Relaxed crystal structures

LiTlO2 (I41/amd), relaxed in HSE06:
{"group": "I4_1/amd", "origin": 1, "cell": {"a": 4.521, "c": 9.323}, "sites": [["Tl", "4a", 0, 0, 0], ["Li", "4b", 0, 0, 0.5], ["O", "8e", 0, 0, 0.2397]]}

Li7Lu8AuO16 (Pm), relaxed in HSE06:
{"group": "Pm", "cell": {"a": 11.053, "b": 6.66, "c": 5.254, "beta": 90.79}, "sites": [["Au", "1a", 0.897, 0, 0.46], ["Li", "1b", 0.9454, 0.5, 0.3916], ["Li", "1a", 0.4372, 0, 0.097], ["Li", "1b", 0.4384, 0.5, 0.1011], ["Li", "2c", 0.0787, 0.2578, 0.582], ["Li", "2c", 0.5735, 0.2539, 0.9158], ["Lu", "1a", 0.1483, 0, 0.0531], ["Lu", "1b", 0.1531, 0.5, 0.0338], ["Lu", "1a", 0.6373, 0, 0.4736], ["Lu", "1b", 0.6463, 0.5, 0.4609], ["Lu", "2c", 0.8667, 0.2574, 0.955], ["Lu", "2c", 0.366, 0.251, 0.5463], ["O", "1a", 0.9843, 0, 0.7965], ["O", "1b", 0.9758, 0.5, 0.7518], ["O", "1a", 0.4792, 0, 0.7426], ["O", "1b", 0.4768, 0.5, 0.7445], ["O", "2c", 0.0431, 0.2682, 0.2219], ["O", "2c", 0.5318, 0.2503, 0.2688], ["O", "1a", 0.301, 0, 0.3111], ["O", "1b", 0.3009, 0.5, 0.3096], ["O", "1a", 0.7802, 0, 0.1587], ["O", "1b", 0.7996, 0.5, 0.1938], ["O", "2c", 0.7074, 0.2565, 0.7029], ["O", "2c", 0.2151, 0.2446, 0.8027]]}

Li3Lu4AuO8 (Pm), relaxed in HSE06:
{"group": "Pm", "cell": {"a": 11.172, "b": 3.356, "c": 5.347, "beta": 92.48}, "sites": [["Au", "1a", 0.897, 0, 0.46], ["Li", "1a", 0.4418, 0, 0.0927], ["Li", "1b", 0.0892, 0.5, 0.5419], ["Li", "1b", 0.5813, 0.5, 0.9276], ["Lu", "1a", 0.1586, 0, 0.0258], ["Lu", "1a", 0.638, 0, 0.4814], ["Lu", "1b", 0.8726, 0.5, 0.9639], ["Lu", "1b", 0.369, 0.5, 0.5362], ["O", "1a", 0.9819, 0, 0.7942], ["O", "1a", 0.4816, 0, 0.7387], ["O", "1b", 0.0603, 0.5, 0.1931], ["O", "1b", 0.5346, 0.5, 0.2718], ["O", "1a", 0.3084, 0, 0.2981], ["O", "1a", 0.7828, 0, 0.1581], ["O", "1b", 0.708, 0.5, 0.7104], ["O", "1b", 0.2198, 0.5, 0.7784]]}

Li15Lu16AuO32 (Cm), relaxed in HSE06:
{"group": "Cm", "cell": {"a": 10.464, "b": 13.255, "c": 10.994, "beta": 90.45}, "sites": [["Au", "2a", 0.2295, 0, 0.891], ["Li", "2a", 0.7025, 0, 0.9374], ["Li", "2a", 0.049, 0, 0.4317], ["Li", "2a", 0.5512, 0, 0.4361], ["Lu", "2a", 0.0255, 0, 0.1408], ["Lu", "2a", 0.5273, 0, 0.1468], ["Lu", "2a", 0.2381, 0, 0.632], ["Lu", "2a", 0.7293, 0, 0.6445], ["O", "2a", 0.3958, 0, 0.9822], ["O", "2a", 0.8838, 0, 0.9759], ["O", "2a", 0.372, 0, 0.4724], ["O", "2a", 0.873, 0, 0.4799], ["O", "2a", 0.1567, 0, 0.2938], ["O", "2a", 0.658, 0, 0.2982], ["O", "2a", 0.0785, 0, 0.7737], ["O", "2a", 0.5972, 0, 0.7959], ["Lu", "4b", 0.4823, 0.1267, 0.8596], ["Lu", "4b", 0.9759, 0.127, 0.8663], ["Lu", "4b", 0.2736, 0.1255, 0.3603], ["Lu", "4b", 0.7758, 0.125, 0.3652], ["Li", "4b", 0.2953, 0.1274, 0.0717], ["Li", "4b", 0.798, 0.1259, 0.0744], ["Li", "4b", 0.4569, 0.1303, 0.5656], ["Li", "4b", 0.9573, 0.1205, 0.5766], ["O", "4b", 0.113, 0.1347, 0.0377], ["O", "4b", 0.6215, 0.1243, 0.0308], ["O", "4b", 0.134, 0.1249, 0.527], ["O", "4b", 0.6341, 0.1251, 0.5302], ["O", "4b", 0.3542, 0.1275, 0.702], ["O", "4b", 0.845, 0.1257, 0.7129], ["O", "4b", 0.4044, 0.1228, 0.2102], ["O", "4b", 0.9062, 0.1243, 0.2128], ["Lu", "4b", 0.0211, 0.2515, 0.1467], ["Lu", "4b", 0.2307, 0.2498, 0.6428], ["Li", "4b", 0.2003, 0.2495, 0.9384], ["Li", "4b", 0.0508, 0.2461, 0.4347], ["O", "4b", 0.3796, 0.248, 0.9745], ["O", "4b", 0.3727, 0.25, 0.4747], ["O", "4b", 0.1568, 0.2514, 0.2961], ["O", "4b", 0.0973, 0.2481, 0.7952]]}

Li15Lu16AuO32 (Pmm2), relaxed in HSE06:
{"group": "Pmm2", "cell": {"a": 8.626, "b": 8.707, "c": 10.428}, "sites": [["Au", "1a", 0, 0, 0.52], ["Li", "1b", 0, 0.5, 0.5074], ["Li", "1c", 0.5, 0, 0.4826], ["Li", "1d", 0.5, 0.5, 0.5031], ["Lu", "1a", 0, 0, 0.0019], ["Lu", "1b", 0, 0.5, -0.0048], ["Lu", "1c", 0.5, 0, 0.0001], ["Lu", "1d", 0.5, 0.5, -0.0005], ["O", "1a", 0, 0, 0.2154], ["O", "1b", 0, 0.5, 0.2062], ["O", "1c", 0.5, 0, 0.2176], ["O", "1d", 0.5, 0.5, 0.2177], ["O", "1a", 0, 0, 0.7907], ["O", "1b", 0, 0.5, 0.7748], ["O", "1c", 0.5, 0, 0.7795], ["O", "1d", 0.5, 0.5, 0.7833], ["Lu", "4i", 0.2478, 0.2565, 0.4967], ["Li", "4i", 0.2493, 0.2498, -0.0021], ["O", "4i", 0.2498, 0.2493, 0.2795], ["O", "4i", 0.2477, 0.249, 0.7154], ["Lu", "2g", 0, 0.2541, 0.2465], ["Li", "2g", 0, 0.2515, 0.7532], ["O", "2g", 0, 0.2505, 0.0265], ["O", "2g", 0, 0.3003, 0.4579], ["Lu", "2h", 0.5, 0.2488, 0.248], ["Li", "2h", 0.5, 0.2451, 0.7456], ["O", "2h", 0.5, 0.2498, 0.0303], ["O", "2h", 0.5, 0.2354, 0.466], ["Lu", "2e", 0.2479, 0, 0.751], ["Li", "2e", 0.2438, 0, 0.2511], ["O", "2e", 0.2439, 0, 0.5254], ["O", "2e", 0.251, 0, 0.9667], ["Lu", "2f", 0.2528, 0.5, 0.7485], ["Li", "2f", 0.2503, 0.5, 0.243], ["O", "2f", 0.2768, 0.5, 0.5336], ["O", "2f", 0.2504, 0.5, 0.9661]]}

Li15Lu16AuO32 (P1), relaxed in HSE06:
{"group": "P1", "cell": {"a": 8.598, "b": 8.692, "c": 10.596, "alpha": 90.53, "beta": 89.51, "gamma": 90.85}, "sites": [["Au", "1a", 0, 0, 0.52], ["Li", "1a", 0.4981, 0.4671, 0.5026], ["Li", "1a", -0.0517, 0.5086, 0.4907], ["Li", "1a", 0.4631, 0.0102, 0.4779], ["Li", "1a", 0.249, 0.7123, 0.0068], ["Li", "1a", 0.7493, 0.2128, 0.0051], ["Li", "1a", 0.2002, 0.2623, -0.0182], ["Li", "1a", 0.7005, 0.762, -0.017], ["Li", "1a", 0.2291, 1.041, 0.2364], ["Li", "1a", 0.7302, 0.5422, 0.2291], ["Li", "1a", 0.7817, -0.0066, 0.26], ["Li", "1a", 0.2779, 0.4936, 0.2533], ["Li", "1a", 0.4806, 0.7934, 0.7259], ["Li", "1a", -0.0191, 0.2897, 0.7332], ["Li", "1a", 0.5263, 0.2424, 0.7546], ["Li", "1a", 1.0261, 0.7435, 0.757], ["Lu", "1a", -0.0041, -0.0089, -0.0007], ["Lu", "1a", 0.4784, 0.008, -0.0058], ["Lu", "1a", -0.0215, 0.5085, -0.0088], ["Lu", "1a", 0.4956, 0.4911, -0.0034], ["Lu", "1a", -0.0166, 0.2653, 0.2407], ["Lu", "1a", -0.0002, 0.7438, 0.2453], ["Lu", "1a", 0.5007, 0.2468, 0.2451], ["Lu", "1a", 0.4836, 0.7634, 0.2422], ["Lu", "1a", 0.2292, 0.2645, 0.491], ["Lu", "1a", 0.7452, 0.2491, 0.4949], ["Lu", "1a", 0.2414, 0.7372, 0.4946], ["Lu", "1a", 0.7312, 0.7512, 0.4905], ["Lu", "1a", 0.2323, 0.0135, 0.7454], ["Lu", "1a", 0.75, -0.0038, 0.7496], ["Lu", "1a", 0.2506, 0.4972, 0.7462], ["Lu", "1a", 0.7324, 0.5134, 0.7431], ["O", "1a", 0.2395, 0.0041, 0.5217], ["O", "1a", 0.7604, 0.0004, 0.531], ["O", "1a", 0.2866, 0.5006, 0.5366], ["O", "1a", 0.7179, 0.5012, 0.5279], ["O", "1a", -0.0132, 0.3125, 0.4477], ["O", "1a", -0.0128, 0.7074, 0.4555], ["O", "1a", 0.4899, 0.2407, 0.4615], ["O", "1a", 0.487, 0.7904, 0.4535], ["O", "1a", 0.0347, 0.7489, 0.0343], ["O", "1a", 0.4733, 0.7526, 0.0263], ["O", "1a", 0.5344, 0.2497, 0.0354], ["O", "1a", 0.9734, 0.2527, 0.0236], ["O", "1a", 0.2374, 0.0495, 0.9527], ["O", "1a", 0.2396, 0.4869, 0.9628], ["O", "1a", 0.7362, 0.5495, 0.952], ["O", "1a", 0.738, 0.9871, 0.9635], ["O", "1a", 0.006, 0.0022, 0.2112], ["O", "1a", 0.445, 0.0051, 0.2049], ["O", "1a", 0.506, 0.5023, 0.2127], ["O", "1a", 0.943, 0.5045, 0.1975], ["O", "1a", 0.2401, 0.269, 0.2748], ["O", "1a", 0.2428, 0.7071, 0.2842], ["O", "1a", 0.7428, 0.2071, 0.2861], ["O", "1a", 0.7397, 0.7684, 0.2749], ["O", "1a", 0.2536, 0.7535, 0.7112], ["O", "1a", 0.6994, 0.7554, 0.7021], ["O", "1a", 0.1979, 0.2549, 0.7025], ["O", "1a", 0.7564, 0.251, 0.7121], ["O", "1a", 0.4896, 0.0166, 0.7761], ["O", "1a", 0.4921, 0.4558, 0.7868], ["O", "1a", -0.0105, 0.5166, 0.7734], ["O", "1a", -0.0086, 0.9551, 0.7933]]}
